Relaxed crystal structures

RbAgHfTe3 (P21/m), relaxed in PBE:
{"group": "P2_1/m", "cell": {"a": 9.286, "b": 4.252, "c": 11.04, "beta": 112.55}, "sites": [["Rb", "2e", 0.2504, 0.25, 0.2195], ["Ag", "2e", 0.4241, 0.25, 0.8989], ["Hf", "2e", 0.8068, 0.25, 0.332], ["Te", "2e", 0.3935, 0.25, 0.6374], ["Te", "2e", 0.7598, 0.25, 0.0627], ["Te", "2e", 0.9568, 0.25, 0.6258]]}

Rb2AuAs (Cmcm), relaxed in PBE:
{"group": "Cmcm", "cell": {"a": 10.599, "b": 7.737, "c": 6.737}, "sites": [["Au", "4a", 0, 0, 0], ["As", "4c", 0, 0.2429, 0.25], ["Rb", "8g", 0.1717, 0.6544, 0.25]]}

Mg3Sb2 (P-3m1), relaxed in PBE:
{"group": "P-3m1", "cell": {"a": 4.597, "c": 7.267}, "sites": [["Mg", "1a", 0, 0, 0], ["Mg", "2d", "1/3", "2/3", 0.6323], ["Sb", "2d", "1/3", "2/3", 0.2257]]}

RbAlTe2 (I4/mcm), relaxed in PBE:
{"group": "I4/mcm", "cell": {"a": 8.997, "c": 7.088}, "sites": [["Rb", "4a", 0, 0, 0.25], ["Al", "4b", 0, 0.5, 0.25], ["Te", "8h", 0.1573, 0.6573, 0]]}
